Relaxed structures: Fm-3m ScS(100) on R3m GeTe(11-20)

6 cells of ScS(100) on 3 of GeTe(11-20), with [011] along [1-100]; the film is strained by −1.7% and −2.6% in the plane and +0.7% along its normal. The learned potential PET-MAD placed the film on the substrate, for up to three pairs of terminations. DFT then relaxed up to 6 Å on each side of the interface, with the rest of the substrate held and the rest of the film rigid, and the same atoms of each slab alone.

The interface (33 Ge, 30 S, 30 Sc and 33 Te atoms), relaxed in r2SCAN+rVV10:
126
Lattice="-4.0385 6.0019 0 -8.92 -6.0019 0 0 0 48" pbc="T T F"
Te -9.135 -3.241 6.768
Te -8.854 2.761 6.768
Te -4.534 2.761 6.768
Ge -8.939 0.068 7.038
Ge -4.619 0.068 7.038
Ge -0.3 0.068 7.038
Ge -6.84 -3.065 8.649
Ge -6.559 2.937 8.649
Ge -2.24 2.937 8.649
Te -11.156 -0.219 8.842
Te -6.836 -0.219 8.842
Te -2.517 -0.219 8.842
Te -9.098 -3.207 11.035
Te -4.778 -3.207 11.035
Te -4.497 2.795 11.035
Ge -8.726 0.078 11.114
Ge -4.406 0.078 11.114
Ge -0.087 0.078 11.114
Ge -6.639 -3.014 13.098
Te -11.106 -0.207 13.098
Te -6.787 -0.207 13.098
Te -2.467 -0.207 13.098
Ge -6.358 2.988 13.098
Ge -2.038 2.988 13.098
Te -9.087 -3.208 15.187
Te -4.768 -3.208 15.187
Ge -8.658 -0.013 15.187
Ge -4.338 -0.013 15.187
Ge -0.019 -0.013 15.187
Te -4.487 2.794 15.187
Ge -6.639 -3.014 17.275
Te -11.106 -0.207 17.275
Te -6.787 -0.207 17.275
Te -2.467 -0.207 17.275
Ge -6.358 2.988 17.275
Ge -2.038 2.988 17.275
Te -9.087 -3.208 19.363
Te -4.768 -3.208 19.363
Ge -8.658 -0.013 19.363
Ge -4.338 -0.013 19.363
Ge -0.019 -0.013 19.363
Te -4.487 2.794 19.363
Ge -6.639 -3.014 21.452
Te -11.106 -0.207 21.452
Te -6.787 -0.207 21.452
Te -2.467 -0.207 21.452
Ge -6.358 2.988 21.452
Ge -2.038 2.988 21.452
Ge -4.518 -0.008 23.292
Te -9.079 -3.191 23.526
Te -4.51 2.765 23.494
Te -4.819 -3.212 23.606
Ge -12.873 0.034 23.608
Ge -8.87 -0.035 23.741
Te -2.374 -0.274 25.588
Ge -6.409 2.822 25.565
Ge -6.745 -3.013 25.652
Te -6.81 -0.167 25.674
Te -11.047 -0.112 25.717
Ge -2.158 3.063 25.675
Te -4.489 2.725 27.649
Te -4.856 -3.142 27.694
Te -9.315 -2.855 27.758
Ge -3.841 -0.484 27.837
Ge -8.356 0.043 27.844
Ge -1.122 -0.638 27.962
Sc -8.578 -4.905 29.696
Sc -5.454 -2.946 30.635
Sc -10.416 -1.978 30.61
Sc -2.51 -0.91 30.599
S -5.034 -0.422 30.631
S -10.101 0.566 30.567
Sc -4.527 2.106 30.569
S -7.003 2.572 30.64
S -7.938 -2.507 30.704
Sc -7.525 0.057 30.657
S -2.001 1.561 30.666
S -3.989 4.643 30.674
S -10.46 -1.931 33.249
S -2.506 -0.934 33.246
Sc -5.014 -0.425 33.23
S -7.508 0.069 33.243
Sc -10.005 0.563 33.209
S -4.512 2.078 33.225
Sc -7.012 2.555 33.239
Sc -4.027 4.585 33.248
S -8.45 -4.928 33.254
S -5.464 -2.933 33.259
Sc -7.965 -2.428 33.268
Sc -2.017 1.577 33.254
Sc -8.447 -4.93 35.872
Sc -5.474 -2.929 35.872
S -7.97 -2.429 35.872
Sc -10.466 -1.929 35.872
Sc -2.5 -0.928 35.872
S -4.997 -0.428 35.872
Sc -7.493 0.072 35.872
S -9.989 0.572 35.872
S -2.023 1.573 35.872
Sc -4.52 2.073 35.872
S -7.016 2.573 35.872
S -4.043 4.574 35.872
S -8.449 -4.936 38.422
S -5.476 -2.936 38.422
S -10.468 -1.935 38.422
S -2.502 -0.935 38.422
S -7.495 0.065 38.422
S -4.522 2.066 38.422
Sc -7.97 -2.436 38.528
Sc -4.997 -0.435 38.528
Sc -9.99 0.565 38.528
Sc -2.024 1.566 38.528
Sc -7.016 2.566 38.528
Sc -4.043 4.567 38.528
Sc -8.448 -4.935 40.888
Sc -5.475 -2.934 40.888
Sc -10.467 -1.934 40.888
Sc -2.502 -0.933 40.888
Sc -7.494 0.067 40.888
Sc -4.521 2.068 40.888
S -7.972 -2.434 41.237
S -4.998 -0.434 41.237
S -9.991 0.567 41.237
S -2.025 1.567 41.237
S -7.018 2.567 41.237
S -4.044 4.568 41.237

The strained slab of Fm-3m ScS(100) alone (30 S and 30 Sc atoms), relaxed in r2SCAN+rVV10:
60
Lattice="-4.0385 6.0019 0 -8.92 -6.0019 0 0 0 24" pbc="T T F"
S -7.965 -2.42 6.6
S -4.992 -0.419 6.6
S -9.984 0.581 6.6
S -2.018 1.582 6.6
S -7.011 2.582 6.6
S -4.038 4.583 6.6
Sc -8.442 -4.92 6.996
Sc -5.469 -2.92 6.996
Sc -10.462 -1.919 6.996
Sc -2.496 -0.919 6.996
Sc -7.488 0.081 6.996
Sc -4.515 2.082 6.996
Sc -7.965 -2.419 9.319
Sc -4.992 -0.419 9.319
Sc -9.984 0.582 9.318
Sc -2.018 1.582 9.319
Sc -7.011 2.582 9.318
Sc -4.037 4.583 9.319
S -8.442 -4.92 9.461
S -5.468 -2.919 9.461
S -10.461 -1.919 9.461
S -2.495 -0.919 9.461
S -7.488 0.082 9.461
S -4.514 2.082 9.461
Sc -8.441 -4.917 12.005
Sc -5.468 -2.916 12.005
S -7.964 -2.416 12.005
Sc -10.461 -1.916 12.005
Sc -2.495 -0.915 12.005
S -4.991 -0.415 12.005
Sc -7.487 0.085 12.005
S -9.984 0.585 12.005
S -2.018 1.585 12.005
Sc -4.514 2.086 12.005
S -7.01 2.586 12.005
S -4.037 4.586 12.005
S -8.443 -4.924 14.554
S -5.47 -2.923 14.554
S -10.463 -1.923 14.554
S -2.497 -0.922 14.554
S -7.489 0.078 14.554
S -4.516 2.079 14.554
Sc -7.965 -2.423 14.66
Sc -4.991 -0.422 14.66
Sc -9.984 0.578 14.66
Sc -2.018 1.579 14.66
Sc -7.011 2.579 14.66
Sc -4.037 4.58 14.66
Sc -8.443 -4.922 17.021
Sc -5.469 -2.921 17.021
Sc -10.462 -1.921 17.021
Sc -2.496 -0.92 17.021
Sc -7.488 0.08 17.021
Sc -4.515 2.081 17.021
S -7.966 -2.421 17.369
S -4.993 -0.421 17.369
S -9.985 0.579 17.369
S -2.019 1.58 17.369
S -7.012 2.58 17.369
S -4.038 4.581 17.369
